Relaxed structures from a DFT study of the reaction AlH3(N(CH3)3)* → AlH3* + N(CH3)3* on Al-terminated θ-CuAl2(001) precovered with 1.1 acac per nm²

They can include metastable forms and reference structures, such as a clean host or a free molecule. Learned potentials proposed many of the starting structures, and made any amorphous part.

A slab (Al80C10Cu30H14O4), relaxed in rev-vdW-DF2 with the first 60 atoms held:
138
Lattice="13.5152 0 0 0 13.5152 0 0 0 27.5" pbc="T T F"
Al 2.275 0.068 6
Al 5.474 0.428 6
Al 13.447 2.275 6
Al 3.131 2.635 6
Al 7.681 2.771 6
Al 10.88 3.131 6
Al 5.338 4.978 6
Al 8.537 5.338 6
Al 13.087 5.474 6
Al 2.771 5.834 6
Al 10.744 7.681 6
Al 0.428 8.041 6
Al 4.978 8.177 6
Al 8.177 8.537 6
Al 2.635 10.384 6
Al 5.834 10.744 6
Al 10.384 10.88 6
Al 0.068 11.24 6
Al 8.041 13.087 6
Al 11.24 13.447 6
Cu 0 0 7.218
Cu 9.461 1.352 7.218
Cu 5.406 2.703 7.218
Cu 1.352 4.055 7.218
Cu 10.812 5.406 7.218
Cu 6.758 6.758 7.218
Cu 2.703 8.109 7.218
Cu 12.164 9.461 7.218
Cu 8.109 10.812 7.218
Cu 4.055 12.164 7.218
Al 3.987 0.924 8.435
Al 7.186 1.284 8.435
Al 11.736 1.419 8.435
Al 1.419 1.779 8.435
Al 9.393 3.627 8.435
Al 12.591 3.987 8.435
Al 3.627 4.122 8.435
Al 6.826 4.482 8.435
Al 1.284 6.33 8.435
Al 4.482 6.69 8.435
Al 9.033 6.826 8.435
Al 12.232 7.186 8.435
Al 6.69 9.033 8.435
Al 9.889 9.393 8.435
Al 0.924 9.529 8.435
Al 4.122 9.889 8.435
Al 12.096 11.736 8.435
Al 1.779 12.096 8.435
Al 6.33 12.232 8.435
Al 9.529 12.591 8.435
Cu 0 0 9.653
Cu 9.461 1.352 9.653
Cu 5.406 2.703 9.653
Cu 1.352 4.055 9.653
Cu 10.812 5.406 9.653
Cu 6.758 6.758 9.653
Cu 2.703 8.109 9.653
Cu 12.164 9.461 9.653
Cu 8.109 10.812 9.653
Cu 4.055 12.164 9.653
Al 5.504 0.438 10.816
Al 13.418 2.261 10.814
Al 3.107 2.569 10.754
Al 7.687 2.819 10.772
Al 10.869 3.127 10.831
Al 13.068 5.521 10.814
Al 2.868 5.813 10.777
Al 10.744 7.675 10.773
Al 4.976 8.223 10.754
Al 8.206 8.518 10.819
Al 2.599 10.379 10.781
Al 5.827 10.761 10.832
Al 10.402 10.89 10.818
Al 8.05 13.09 10.838
Al 11.243 13.418 10.782
Al 2.262 0.029 10.851
Al 5.42 4.974 10.936
Al 8.524 5.363 10.921
Al 0.418 8.075 10.876
Al 0.051 11.204 10.905
Cu 9.478 1.315 12.1
Cu 5.421 2.746 12.122
Cu 1.326 4.071 12.141
Cu 6.75 6.799 12.082
Cu 2.661 8.074 12.127
Cu 12.143 9.445 12.08
Cu 8.108 10.826 12.136
Cu 4.088 12.186 12.131
Cu 10.784 5.396 12.191
Cu 0.013 13.431 12.167
Al 1.107 6.35 12.947
Al 9.214 3.559 13.033
Al 3.603 4.145 13.003
Al 6.56 9.102 13.04
Al 9.82 9.27 13.018
Al 9.717 12.536 13.038
Al 3.938 0.987 13.064
Al 11.736 1.311 13.137
Al 7.211 1.363 13.119
Al 1.434 1.758 13.098
Al 12.52 3.812 13.051
Al 4.549 6.902 13.149
Al 4.032 9.902 13.127
Al 1.816 11.887 13.053
Al 6.386 12.367 13.089
Al 8.962 6.774 13.344
Al 11.832 7.332 13.314
Al 0.851 9.448 13.406
Al 12.191 11.632 13.379
Al 6.861 4.656 13.561
O 4.182 5.427 14.243
O 13.408 6.937 14.241
O 8.056 6.04 14.809
C 5.457 5.019 15.02
C 0.329 8.232 14.988
O 12.704 10.927 14.97
H 4.652 3.022 15.402
H 2.299 7.377 15.41
C 7.205 6.652 15.679
C 12.629 8.686 15.717
C 12.149 9.963 15.717
C 5.922 6.217 15.771
H 8.157 8.57 15.811
C 1.429 7.796 15.943
H 10.176 10.782 15.897
C 5.023 3.903 15.955
H 12.179 7.978 16.428
H 5.262 6.678 16.517
C 7.785 7.772 16.479
H 1.777 8.669 16.516
C 10.977 10.39 16.549
H 5.884 3.573 16.558
H 4.228 4.243 16.644
H 1.06 7.037 16.657
H 8.651 7.415 17.06
H 7.042 8.2 17.163
H 10.579 9.563 17.15
H 11.272 11.216 17.215
